Relaxed structures from a DFT study of the etch step *AlF + HF(g) → *AlF-F + H (on 1 O) (HF splitting its H-F bond; once the site has reacted with 1 HF) on bare α-Al2O3(0001)

They can include metastable forms and reference structures, such as a clean host or a free molecule. Learned potentials proposed many of the starting structures, and made any amorphous part.

A slab (Al56FHO84), relaxed in r2SCAN+rVV10 with the first 35 atoms held:
142
Lattice="12.5758 0 0 -6.2879 10.891 0 0 0 25" pbc="T T F"
Al 0.001 0 6
Al 8.085 1.556 6
Al 3.594 3.112 6
Al -0.897 4.668 6
Al 7.187 6.224 6
Al 2.696 7.78 6
Al -1.796 9.335 6
O 11.002 0.59 6.137
O 1.299 1.069 6.137
O 3.871 1.453 6.137
O 6.511 2.146 6.137
O 9.383 2.625 6.137
O -0.621 3.009 6.137
O 2.019 3.702 6.137
O 4.892 4.181 6.137
O 7.464 4.565 6.137
O -2.472 5.258 6.137
O 0.401 5.737 6.137
O 2.972 6.121 6.137
O 5.612 6.814 6.137
O -4.091 7.293 6.137
O -1.519 7.677 6.137
O 1.121 8.369 6.137
O 3.994 8.848 6.137
O 6.565 9.233 6.137
O -3.37 9.925 6.137
O -0.498 10.404 6.137
O 2.074 10.789 6.137
Al 5.391 1.038 7.002
Al 0.899 2.594 7.002
Al 8.984 4.149 7.002
Al 4.492 5.705 7.002
Al 0.001 7.261 7.002
Al -4.491 8.817 7.002
Al 3.594 10.373 7.002
Al 2.694 0.521 7.285
Al 10.781 2.072 7.285
Al 6.289 3.63 7.283
Al 1.798 5.183 7.28
Al -2.697 6.743 7.284
Al 5.393 8.299 7.283
Al 0.899 9.858 7.284
O 4.276 0.065 8.278
O 6.79 0.562 8.28
O 9.589 0.931 8.281
O -0.22 1.622 8.283
O 2.298 2.12 8.278
O 5.102 2.493 8.279
O 7.87 3.174 8.282
O 10.382 3.668 8.28
O 0.608 4.051 8.281
O 3.381 4.734 8.275
O 5.897 5.23 8.28
O 8.698 5.599 8.281
O -1.109 6.283 8.285
O 1.402 6.787 8.287
O 4.209 7.159 8.276
O 6.976 7.838 8.279
O -3.079 8.336 8.29
O -0.289 8.71 8.287
O 2.473 9.394 8.287
O 4.992 9.894 8.281
O -4.777 10.26 8.274
Al 8.082 1.556 9.179
Al 3.592 3.115 9.173
Al -0.904 4.654 9.161
Al 7.194 6.224 9.178
Al 2.709 7.783 9.174
Al -1.796 9.349 9.182
Al -6.285 10.888 9.174
Al 5.383 1.047 9.588
Al 0.897 2.579 9.615
Al 8.977 4.142 9.589
Al 4.511 5.704 9.575
Al -0.001 7.259 9.553
Al -4.491 8.816 9.589
Al 3.592 10.379 9.59
O 1.111 0.944 10.441
O 8.364 0.105 10.481
O 11.171 0.48 10.474
O 3.869 1.67 10.468
O 6.681 2.039 10.476
O 9.202 2.53 10.484
O -0.603 3.243 10.493
O 2.191 3.61 10.452
O 4.699 4.095 10.479
O 7.469 4.772 10.478
O -2.3 5.145 10.468
O 0.225 5.641 10.496
O 2.994 6.339 10.452
O 5.788 6.703 10.477
O 8.304 7.194 10.479
O -1.477 7.86 10.516
O 1.265 8.238 10.514
O 3.795 8.751 10.478
O 6.571 9.431 10.475
O -3.192 9.808 10.479
O -0.69 10.316 10.47
Al 1.846 5.194 11.368
Al 2.667 0.543 11.477
Al 10.804 2.067 11.501
Al 6.272 3.629 11.475
Al -2.706 6.735 11.488
Al 5.391 8.302 11.476
Al 0.888 9.88 11.488
Al -0.935 4.645 11.727
Al 0.001 0.018 11.751
Al 8.088 1.566 11.759
Al 3.549 3.097 11.764
Al 7.182 6.22 11.759
Al 2.694 7.78 11.772
Al -1.814 9.363 11.769
Al -0.018 7.293 12.492
O 6.954 0.469 12.625
O 9.602 1.139 12.63
O -0.375 1.542 12.592
O 2.412 2.012 12.578
O 5.088 2.706 12.622
O 7.674 3.083 12.628
O -2.025 3.56 12.634
O 3.163 4.646 12.604
O 6.059 5.114 12.625
O 8.703 5.8 12.627
O -1.279 6.165 12.612
O 1.547 6.624 12.589
O 4.208 7.351 12.622
O 6.785 7.745 12.625
O -2.922 8.227 12.622
O -0.287 8.954 12.619
O 2.292 9.305 12.628
O 5.164 9.784 12.613
O -4.776 10.474 12.626
O -2.21 10.883 12.623
O 0.623 4.185 12.703
Al 5.378 1.053 12.802
Al 8.974 4.142 12.802
Al 4.483 5.692 12.775
Al -4.498 8.818 12.788
Al 3.593 10.374 12.794
Al 0.91 2.434 13.312
H 0.776 4.761 13.468
F 0.904 2.683 14.953

A slab (Al56F2H2O84), relaxed in r2SCAN+rVV10 with the first 35 atoms held:
144
Lattice="12.5758 0 0 -6.2879 10.891 0 0 0 25" pbc="T T F"
Al 0.001 0 6
Al 8.085 1.556 6
Al 3.594 3.112 6
Al -0.897 4.668 6
Al 7.187 6.224 6
Al 2.696 7.78 6
Al -1.796 9.335 6
O 11.002 0.59 6.137
O 1.299 1.069 6.137
O 3.871 1.453 6.137
O 6.511 2.146 6.137
O 9.383 2.625 6.137
O -0.621 3.009 6.137
O 2.019 3.702 6.137
O 4.892 4.181 6.137
O 7.464 4.565 6.137
O -2.472 5.258 6.137
O 0.401 5.737 6.137
O 2.972 6.121 6.137
O 5.612 6.814 6.137
O -4.091 7.293 6.137
O -1.519 7.677 6.137
O 1.121 8.369 6.137
O 3.994 8.848 6.137
O 6.565 9.233 6.137
O -3.37 9.925 6.137
O -0.498 10.404 6.137
O 2.074 10.789 6.137
Al 5.391 1.038 7.002
Al 0.899 2.594 7.002
Al 8.984 4.149 7.002
Al 4.492 5.705 7.002
Al 0.001 7.261 7.002
Al -4.491 8.817 7.002
Al 3.594 10.373 7.002
Al 2.694 0.52 7.285
Al 10.781 2.073 7.284
Al 6.289 3.63 7.283
Al 1.798 5.185 7.281
Al -2.695 6.743 7.284
Al 5.392 8.299 7.283
Al 0.898 9.856 7.284
O 4.276 0.063 8.281
O 6.79 0.561 8.282
O 9.591 0.934 8.282
O -0.219 1.621 8.283
O 2.3 2.118 8.279
O 5.103 2.492 8.28
O 7.87 3.174 8.283
O 10.383 3.67 8.281
O 0.611 4.046 8.278
O 3.381 4.733 8.277
O 5.897 5.229 8.281
O 8.697 5.6 8.282
O -1.11 6.284 8.284
O 1.401 6.785 8.285
O 4.207 7.16 8.278
O 6.973 7.839 8.28
O -3.086 8.337 8.283
O -0.288 8.712 8.284
O 2.478 9.399 8.281
O 4.994 9.896 8.281
O -4.778 10.262 8.274
Al 8.083 1.556 9.179
Al 3.592 3.114 9.172
Al -0.897 4.658 9.156
Al 7.192 6.225 9.178
Al 2.701 7.787 9.169
Al -1.798 9.338 9.177
Al -6.284 10.89 9.173
Al 5.384 1.042 9.586
Al 0.897 2.58 9.612
Al 8.978 4.145 9.587
Al 4.507 5.705 9.575
Al -0.001 7.262 9.581
Al -4.493 8.817 9.585
Al 3.595 10.378 9.587
O 1.111 0.947 10.447
O 8.369 0.105 10.481
O 11.172 0.48 10.476
O 3.871 1.667 10.471
O 6.68 2.036 10.479
O 9.202 2.533 10.486
O -0.605 3.236 10.491
O 2.19 3.606 10.456
O 4.699 4.094 10.479
O 7.47 4.772 10.48
O -2.299 5.149 10.471
O 0.224 5.624 10.481
O 2.99 6.338 10.455
O 5.787 6.702 10.477
O 8.302 7.197 10.479
O -1.503 7.877 10.488
O 1.288 8.253 10.485
O 3.802 8.755 10.477
O 6.572 9.432 10.477
O -3.199 9.81 10.48
O -0.687 10.311 10.476
Al 1.836 5.197 11.368
Al 2.672 0.536 11.474
Al 10.801 2.069 11.495
Al 6.274 3.63 11.476
Al -2.698 6.743 11.477
Al 5.389 8.3 11.476
Al 0.892 9.864 11.476
Al -0.929 4.653 11.716
Al 0 0.013 11.75
Al 8.086 1.561 11.76
Al 3.554 3.101 11.761
Al 7.183 6.221 11.76
Al 2.687 7.781 11.757
Al -1.808 9.348 11.757
O 6.955 0.457 12.621
O 9.604 1.139 12.629
O -0.38 1.537 12.599
O 2.424 2.009 12.588
O 5.089 2.703 12.622
O 7.676 3.082 12.628
O -2.017 3.564 12.632
O 3.161 4.646 12.604
O 6.057 5.115 12.625
O 8.709 5.802 12.621
O -1.274 6.168 12.619
O 1.546 6.634 12.591
O 4.202 7.353 12.617
O 6.785 7.745 12.625
O -2.917 8.224 12.624
O -0.285 8.937 12.627
O 2.288 9.299 12.628
O 5.164 9.784 12.615
O -4.776 10.475 12.629
O -2.207 10.871 12.619
O 0.624 4.192 12.696
Al 5.379 1.046 12.778
Al 8.978 4.143 12.784
Al 4.48 5.695 12.771
Al -0.012 7.282 12.754
Al -4.494 8.817 12.771
Al 3.59 10.37 12.777
Al 0.91 2.448 13.259
H 0.734 4.759 13.49
F 0.891 2.704 14.94
F 0.653 5.123 15.23
H 0.734 4.171 15.332

A slab (Al56F2H2O84), relaxed in r2SCAN+rVV10 with the first 35 atoms held:
144
Lattice="12.5758 0 0 -6.2879 10.891 0 0 0 25" pbc="T T F"
Al 0.001 0 6
Al 8.085 1.556 6
Al 3.594 3.112 6
Al -0.897 4.668 6
Al 7.187 6.224 6
Al 2.696 7.78 6
Al -1.796 9.335 6
O 11.002 0.59 6.137
O 1.299 1.069 6.137
O 3.871 1.453 6.137
O 6.511 2.146 6.137
O 9.383 2.625 6.137
O -0.621 3.009 6.137
O 2.019 3.702 6.137
O 4.892 4.181 6.137
O 7.464 4.565 6.137
O -2.472 5.258 6.137
O 0.401 5.737 6.137
O 2.972 6.121 6.137
O 5.612 6.814 6.137
O -4.091 7.293 6.137
O -1.519 7.677 6.137
O 1.121 8.369 6.137
O 3.994 8.848 6.137
O 6.565 9.233 6.137
O -3.37 9.925 6.137
O -0.498 10.404 6.137
O 2.074 10.789 6.137
Al 5.391 1.038 7.002
Al 0.899 2.594 7.002
Al 8.984 4.149 7.002
Al 4.492 5.705 7.002
Al 0.001 7.261 7.002
Al -4.491 8.817 7.002
Al 3.594 10.373 7.002
Al 2.694 0.519 7.286
Al 10.779 2.07 7.284
Al 6.291 3.631 7.284
Al 1.801 5.183 7.278
Al -2.7 6.744 7.282
Al 5.393 8.297 7.285
Al 0.9 9.858 7.284
O 4.275 0.069 8.278
O 6.789 0.561 8.281
O 9.588 0.927 8.281
O -0.218 1.623 8.284
O 2.297 2.126 8.284
O 5.105 2.493 8.279
O 7.871 3.17 8.281
O 10.381 3.663 8.275
O 0.609 4.053 8.287
O 3.378 4.732 8.274
O 5.895 5.223 8.282
O 8.699 5.599 8.276
O -1.111 6.283 8.279
O 1.399 6.79 8.285
O 4.21 7.156 8.273
O 6.984 7.842 8.272
O -3.072 8.339 8.292
O -0.292 8.712 8.287
O 2.466 9.388 8.292
O 4.991 9.892 8.28
O -4.775 10.264 8.276
Al 8.082 1.552 9.182
Al 3.599 3.121 9.154
Al -0.916 4.651 9.152
Al 7.195 6.227 9.175
Al 2.717 7.774 9.176
Al -1.798 9.361 9.188
Al -6.285 10.886 9.174
Al -0.009 7.266 9.523
Al 5.39 1.048 9.593
Al 0.897 2.581 9.617
Al 8.967 4.138 9.592
Al 4.526 5.706 9.608
Al -4.489 8.813 9.593
Al 3.589 10.37 9.595
O 1.114 0.95 10.448
O 2.988 6.327 10.439
O 5.817 6.717 10.442
O 8.36 0.097 10.482
O 11.173 0.476 10.47
O 3.861 1.669 10.459
O 6.68 2.042 10.483
O 9.202 2.522 10.484
O -0.604 3.241 10.492
O 2.193 3.629 10.481
O 4.675 4.083 10.49
O 7.468 4.768 10.472
O -2.302 5.138 10.457
O 0.214 5.651 10.481
O 8.316 7.193 10.477
O -1.461 7.85 10.53
O 1.235 8.208 10.546
O 3.787 8.738 10.471
O 6.574 9.432 10.476
O -3.187 9.809 10.483
O -0.691 10.317 10.472
Al 1.82 5.226 11.313
Al 2.668 0.544 11.48
Al 10.794 2.056 11.499
Al 6.268 3.654 11.5
Al -2.71 6.733 11.5
Al 5.389 8.273 11.476
Al 0.893 9.874 11.506
Al 12.571 0.003 11.747
Al 3.592 3.078 11.72
Al -0.956 4.639 11.713
Al 8.084 1.565 11.762
Al 7.171 6.216 11.75
Al 2.732 7.745 11.795
Al -1.81 9.368 11.786
Al 0.001 7.297 12.316
O 4.078 0.005 12.628
O 6.961 0.464 12.637
O 9.601 1.125 12.628
O -0.383 1.53 12.594
O 2.424 2.05 12.576
O 5.091 2.698 12.628
O 7.676 3.081 12.636
O -2.029 3.556 12.636
O 6.044 5.128 12.591
O 8.704 5.796 12.622
O -1.259 6.167 12.586
O 1.555 6.588 12.566
O 4.243 7.309 12.586
O 6.792 7.741 12.629
O -2.925 8.232 12.624
O -0.282 8.945 12.617
O 2.303 9.283 12.626
O 5.162 9.774 12.609
O -4.774 10.482 12.63
O 0.632 4.191 12.691
O 3.25 4.663 12.703
Al 5.389 1.049 12.836
Al 8.97 4.143 12.831
Al -4.499 8.821 12.804
Al 3.593 10.359 12.817
Al 0.898 2.423 13.294
Al 4.635 5.796 13.31
H 2.816 4.442 13.541
H 0.615 4.774 13.467
F 0.967 2.758 14.919
F 4.391 5.631 14.941

A slab (Al56F2H2O84), relaxed in r2SCAN+rVV10 with the first 35 atoms held:
144
Lattice="12.5758 0 0 -6.2879 10.891 0 0 0 25" pbc="T T F"
Al 0.001 0 6
Al 8.085 1.556 6
Al 3.594 3.112 6
Al -0.897 4.668 6
Al 7.187 6.224 6
Al 2.696 7.78 6
Al -1.796 9.335 6
O 11.002 0.59 6.137
O 1.299 1.069 6.137
O 3.871 1.453 6.137
O 6.511 2.146 6.137
O 9.383 2.625 6.137
O -0.621 3.009 6.137
O 2.019 3.702 6.137
O 4.892 4.181 6.137
O 7.464 4.565 6.137
O -2.472 5.258 6.137
O 0.401 5.737 6.137
O 2.972 6.121 6.137
O 5.612 6.814 6.137
O -4.091 7.293 6.137
O -1.519 7.677 6.137
O 1.121 8.369 6.137
O 3.994 8.848 6.137
O 6.565 9.233 6.137
O -3.37 9.925 6.137
O -0.498 10.404 6.137
O 2.074 10.789 6.137
Al 5.391 1.038 7.002
Al 0.899 2.594 7.002
Al 8.984 4.149 7.002
Al 4.492 5.705 7.002
Al 0.001 7.261 7.002
Al -4.491 8.817 7.002
Al 3.594 10.373 7.002
Al 2.699 0.527 7.282
Al 10.779 2.078 7.285
Al 6.287 3.629 7.285
Al 1.797 5.184 7.285
Al -2.692 6.736 7.284
Al 5.385 8.297 7.282
Al 0.902 9.855 7.284
O 4.265 0.045 8.294
O 6.789 0.558 8.283
O 9.597 0.929 8.282
O -0.22 1.627 8.274
O 2.298 2.112 8.277
O 5.099 2.484 8.276
O 7.87 3.178 8.284
O 10.377 3.679 8.277
O 0.609 4.047 8.276
O 3.381 4.733 8.274
O 5.891 5.224 8.275
O 8.688 5.619 8.299
O -1.114 6.287 8.277
O 1.404 6.786 8.282
O 4.208 7.159 8.276
O 6.976 7.838 8.288
O -3.086 8.347 8.288
O -0.279 8.711 8.277
O 2.488 9.396 8.283
O 5.015 9.888 8.296
O -4.787 10.26 8.276
Al 0.002 0.035 9.162
Al 8.088 1.558 9.181
Al 3.59 3.115 9.179
Al -0.899 4.664 9.168
Al 7.16 6.208 9.193
Al 2.704 7.779 9.177
Al -1.766 9.32 9.187
Al -4.492 8.819 9.493
Al 5.387 1.04 9.588
Al 0.897 2.599 9.631
Al 8.983 4.149 9.6
Al 4.487 5.695 9.59
Al 0.01 7.252 9.585
Al 3.594 10.367 9.597
O 1.108 0.936 10.44
O 2.205 3.606 10.444
O 8.366 0.102 10.477
O 11.19 0.467 10.465
O 3.87 1.662 10.457
O 6.682 2.036 10.473
O 9.203 2.528 10.485
O -0.623 3.234 10.468
O 4.699 4.082 10.477
O 7.468 4.789 10.482
O -2.297 5.155 10.477
O 0.221 5.632 10.469
O 2.977 6.333 10.466
O 5.78 6.687 10.47
O 8.303 7.28 10.545
O -1.494 7.882 10.473
O 1.293 8.258 10.485
O 3.815 8.744 10.483
O -3.282 9.784 10.547
O -0.709 10.303 10.477
O 6.662 9.393 10.575
Al 2.694 0.589 11.445
Al 1.812 5.175 11.416
Al 10.819 2.085 11.524
Al 6.258 3.616 11.479
Al -2.662 6.72 11.516
Al 5.369 8.267 11.525
Al 0.896 9.862 11.48
Al 12.532 0.045 11.744
Al -0.898 4.631 11.739
Al 8.088 1.559 11.756
Al 3.526 3.105 11.785
Al 7.16 6.187 11.804
Al 2.682 7.774 11.763
Al -1.796 9.334 11.795
Al -4.494 8.731 12.105
O 6.947 0.456 12.615
O 9.604 1.134 12.627
O -0.361 1.549 12.608
O 2.4 1.998 12.577
O 5.078 2.69 12.618
O 7.671 3.077 12.625
O -2.02 3.562 12.637
O 0.651 4.177 12.583
O 3.167 4.646 12.621
O 6.037 5.089 12.644
O 8.708 5.779 12.617
O -1.263 6.157 12.635
O 1.555 6.645 12.615
O 4.188 7.344 12.642
O 6.775 7.731 12.602
O -2.924 8.211 12.587
O -0.272 8.929 12.637
O 2.294 9.303 12.629
O 5.156 9.79 12.611
O -4.771 10.415 12.619
O -2.215 10.874 12.609
Al 5.372 1.042 12.819
Al 8.978 4.129 12.824
Al 4.472 5.69 12.834
Al -0.005 7.272 12.772
Al 3.589 10.372 12.834
H 0.763 4.513 13.488
Al 0.958 2.223 13.577
H -4.779 10.8 13.592
F 1.233 0.798 14.6
F 0.847 3.331 14.857

A slab (Al56F2H2O84), relaxed in r2SCAN+rVV10 with the first 35 atoms held:
144
Lattice="12.5758 0 0 -6.2879 10.891 0 0 0 25" pbc="T T F"
Al 0.001 0 6
Al 8.085 1.556 6
Al 3.594 3.112 6
Al -0.897 4.668 6
Al 7.187 6.224 6
Al 2.696 7.78 6
Al -1.796 9.335 6
O 11.002 0.59 6.137
O 1.299 1.069 6.137
O 3.871 1.453 6.137
O 6.511 2.146 6.137
O 9.383 2.625 6.137
O -0.621 3.009 6.137
O 2.019 3.702 6.137
O 4.892 4.181 6.137
O 7.464 4.565 6.137
O -2.472 5.258 6.137
O 0.401 5.737 6.137
O 2.972 6.121 6.137
O 5.612 6.814 6.137
O -4.091 7.293 6.137
O -1.519 7.677 6.137
O 1.121 8.369 6.137
O 3.994 8.848 6.137
O 6.565 9.233 6.137
O -3.37 9.925 6.137
O -0.498 10.404 6.137
O 2.074 10.789 6.137
Al 5.391 1.038 7.002
Al 0.899 2.594 7.002
Al 8.984 4.149 7.002
Al 4.492 5.705 7.002
Al 0.001 7.261 7.002
Al -4.491 8.817 7.002
Al 3.594 10.373 7.002
Al 2.693 0.52 7.287
Al 10.782 2.07 7.284
Al 6.289 3.63 7.282
Al 1.798 5.183 7.281
Al -2.697 6.744 7.283
Al 5.393 8.3 7.283
Al 0.899 9.857 7.283
O 4.276 0.065 8.277
O 6.789 0.563 8.279
O 9.588 0.931 8.277
O -0.219 1.621 8.287
O 2.297 2.119 8.282
O 5.103 2.494 8.278
O 7.867 3.176 8.279
O 10.38 3.667 8.275
O 0.611 4.052 8.28
O 3.381 4.735 8.277
O 5.896 5.232 8.28
O 8.697 5.601 8.28
O -1.105 6.283 8.287
O 1.403 6.786 8.291
O 4.209 7.16 8.276
O 6.975 7.839 8.28
O -3.081 8.335 8.286
O -0.288 8.71 8.285
O 2.472 9.394 8.285
O 4.991 9.894 8.282
O -4.778 10.263 8.277
Al 8.081 1.557 9.173
Al 3.593 3.113 9.168
Al -0.907 4.648 9.151
Al 7.192 6.226 9.179
Al 2.709 7.785 9.173
Al -1.797 9.345 9.178
Al 6.29 10.885 9.189
Al 5.383 1.046 9.585
Al 0.896 2.579 9.63
Al 8.972 4.15 9.59
Al 4.516 5.709 9.573
Al 0 7.261 9.56
Al -4.497 8.817 9.59
Al 3.591 10.377 9.587
O 8.361 0.105 10.474
O 11.169 0.482 10.468
O 1.103 0.95 10.461
O 3.869 1.671 10.463
O 6.679 2.044 10.477
O 9.194 2.528 10.464
O -0.607 3.248 10.483
O 2.192 3.608 10.46
O 4.699 4.099 10.48
O 7.463 4.778 10.473
O -2.295 5.152 10.457
O 0.237 5.631 10.507
O 2.998 6.342 10.452
O 5.787 6.708 10.479
O 8.302 7.193 10.479
O -1.484 7.866 10.503
O 1.271 8.237 10.512
O 3.796 8.755 10.479
O 6.575 9.437 10.48
O -3.191 9.807 10.472
O -0.689 10.315 10.469
Al 1.861 5.195 11.349
Al 10.775 2.061 11.436
Al 2.671 0.519 11.458
Al 6.282 3.639 11.477
Al -2.712 6.736 11.481
Al 5.398 8.317 11.478
Al 0.89 9.879 11.484
Al -0.925 4.67 11.71
Al 0.013 0.067 11.798
Al 8.075 1.57 11.754
Al 3.564 3.116 11.754
Al 7.182 6.22 11.763
Al 2.694 7.784 11.77
Al -1.81 9.352 11.765
O 2.466 1.987 12.532
O 6.949 0.469 12.618
O 9.582 1.145 12.614
O -0.46 1.56 12.618
O 5.098 2.713 12.621
O 7.689 3.095 12.626
O -2.016 3.556 12.592
O 3.15 4.651 12.602
O 6.054 5.119 12.627
O 8.706 5.786 12.627
O -1.296 6.179 12.603
O 1.545 6.611 12.593
Al -0.019 7.289 12.553
O 4.206 7.357 12.623
O 6.786 7.746 12.629
O -2.928 8.226 12.616
O -0.282 8.95 12.619
O 2.293 9.306 12.628
O 5.166 9.799 12.617
O -4.765 10.479 12.632
O -2.203 10.867 12.622
Al 5.373 1.053 12.782
Al 4.477 5.697 12.775
Al -4.5 8.823 12.798
Al 3.591 10.384 12.788
Al 8.991 4.139 12.879
O 0.508 4.177 12.858
H 2.213 1.927 13.469
H 0.851 4.846 13.47
Al -0.136 2.717 13.855
F 1.235 2.255 14.742
F -1.198 3.192 15.059
